Relaxed point defects in Ba2Nb15O32 (R-3)

Each is one defect in a periodic cell, named by the atoms that it adds and removes. Nearby atoms may have rearranged, and its site needn't be the most stable one. Unless it was free, the lattice is the bulk crystal's, which may come from another functional.

One O vacancy (Ba6Nb45O95, net moment 3.1 μB), relaxed in r2SCAN:
146
Lattice="-3.902 -2.2528 -11.8665 -19.5102 2.2528 -23.733 11.7061 6.7585 0" pbc="T T T"
Nb -20.745 1.027 -33.081
O -19.491 2.226 -32.172
O -16.62 3.153 -32.124
O -13.914 4.311 -32.112
O -11.275 5.172 -31.889
Nb -14.934 3.053 -30.839
O -19.137 0.63 -29.668
O -15.985 1.633 -29.651
O -13.293 2.75 -29.674
O -12.919 5.645 -29.616
O -10.135 6.268 -29.621
Nb -16.55 3.213 -28.499
Nb -14.009 4.352 -28.496
Nb -8.465 5.968 -28.492
O -17.913 1.835 -27.455
O -12.124 3.868 -27.453
O -8.985 7.844 -27.452
O -14.944 2.942 -27.23
O -9.497 4.685 -27.227
O -6.773 5.864 -27.226
O -15.602 0.005 -27.147
Nb -17.377 0.487 -26.143
Nb -14.299 1.299 -26.144
Nb -11.13 4.748 -26.055
O -12.732 5.65 -25.435
O -10.223 6.425 -25.438
O -14.004 -0.377 -25.153
O -16.071 1.579 -25.152
O -5.025 5.57 -25.154
O -13.305 2.34 -24.918
O -7.068 7.585 -24.917
O -10.693 3.563 -24.785
Ba -15.761 4.37 -24.687
Ba -7.602 4.438 -24.691
Nb -11.793 2.091 -23.652
Nb -19.314 2.26 -23.649
Ba -3.896 6.762 -22.729
O -12.648 0.791 -22.6
O -17.761 2.162 -22.597
O -12.421 3.732 -22.618
O -4.688 3.815 -22.604
O -8.722 7.654 -22.617
O -10.092 2.113 -22.54
O -15.111 2.916 -22.294
O -7.35 2.945 -22.295
O -9.393 4.9 -22.305
O -6.674 5.729 -22.302
Nb -9.155 3.196 -21.375
Nb -13.782 3.99 -21.367
Nb -8.267 6.34 -21.375
Nb -12.139 -0.553 -21.209
Nb -6.119 4.047 -21.223
O -7.78 4.532 -20.306
O -8.465 1.586 -20.233
O -4.929 5.396 -20.224
O -2.2 6.562 -20.228
O -4.577 8.333 -20.217
O -11.266 0.668 -20.017
O -13.291 2.674 -20.025
O -5.489 2.673 -20.037
O -10.535 3.434 -20.016
O -2.739 3.428 -20.044
Nb -9.388 0.164 -18.967
Nb -14.664 1.305 -18.954
Nb -6.854 1.3 -18.981
Nb -3.244 5.292 -18.967
Nb -5.505 6.925 -18.947
Nb -3.881 2.242 -18.798
Nb -11.694 2.277 -18.76
O -12.911 1.119 -17.791
O -5.098 1.118 -17.799
O -10.103 1.78 -17.787
O -7.407 2.892 -17.825
O -4.274 3.863 -17.803
O -1.586 4.984 -17.82
O -6.582 5.641 -17.802
O 1.23 5.647 -17.805
Nb -7.802 4.488 -16.834
Nb -0.006 4.523 -16.833
Nb -6.183 -0.136 -16.639
Nb -8.448 1.473 -16.631
Nb -4.821 5.43 -16.636
Nb 2.976 5.46 -16.628
Nb -2.296 6.596 -16.629
O -8.96 3.344 -15.589
O -1.133 3.339 -15.556
O -6.214 4.104 -15.556
O 1.615 4.067 -15.588
O -0.421 6.1 -15.589
O -7.104 -1.557 -15.362
O -9.483 0.218 -15.363
O -6.76 1.379 -15.371
O -3.221 5.177 -15.369
O -3.895 2.257 -15.251
Nb -5.654 2.783 -14.251
Nb -2.558 3.516 -14.251
Nb 0.476 7.238 -14.276
Nb -3.471 0.47 -14.249
Nb 1.878 2.768 -14.187
O 3.46 3.705 -13.569
O -5.047 1.067 -13.279
O -2.289 1.855 -13.278
O -4.351 3.848 -13.279
O 0.881 5.856 -13.053
O -2.951 -0.848 -12.993
O -7.057 2.992 -12.994
O -1.68 4.628 -12.994
O 0.632 2.983 -12.919
O 6.175 4.73 -12.917
Ba -7.833 0.215 -12.82
Nb -0.092 4.673 -11.785
Ba -3.898 2.26 -10.869
Ba 3.905 2.254 -10.831
O 1.649 4.39 -10.756
O -4.573 -0.78 -10.671
O -0.93 3.186 -10.677
O -1.579 0.39 -10.426
O -6.661 1.185 -10.419
O 1.133 1.179 -10.449
O 4.369 5.196 -10.447
O 2.294 7.132 -10.438
Nb -0.456 1.825 -9.523
Nb 2.558 5.447 -9.517
Nb 5.721 6.255 -9.515
O -4.93 0.882 -8.354
O -2.189 2.033 -8.362
O 3.248 3.824 -8.386
O 3.877 6.771 -8.44
O 0.445 2.91 -8.169
O -2.731 -1.085 -8.147
O 6.208 4.94 -8.146
Nb -3.234 0.788 -7.094
Nb 2.309 2.414 -7.119
Nb 4.841 3.574 -7.1
Nb 7.789 4.504 -6.919
O 1.211 1.146 -5.959
O -1.586 0.487 -5.939
O 1.598 4.03 -5.93
O 4.281 5.144 -5.941
O 7.448 6.115 -5.884
Nb 0.021 0.012 -4.966
Nb 3.224 3.724 -4.772
O -0.436 1.577 -3.689
O 2.199 2.468 -3.505
O 4.913 3.638 -3.497
Nb 9.267 6.012 -2.32
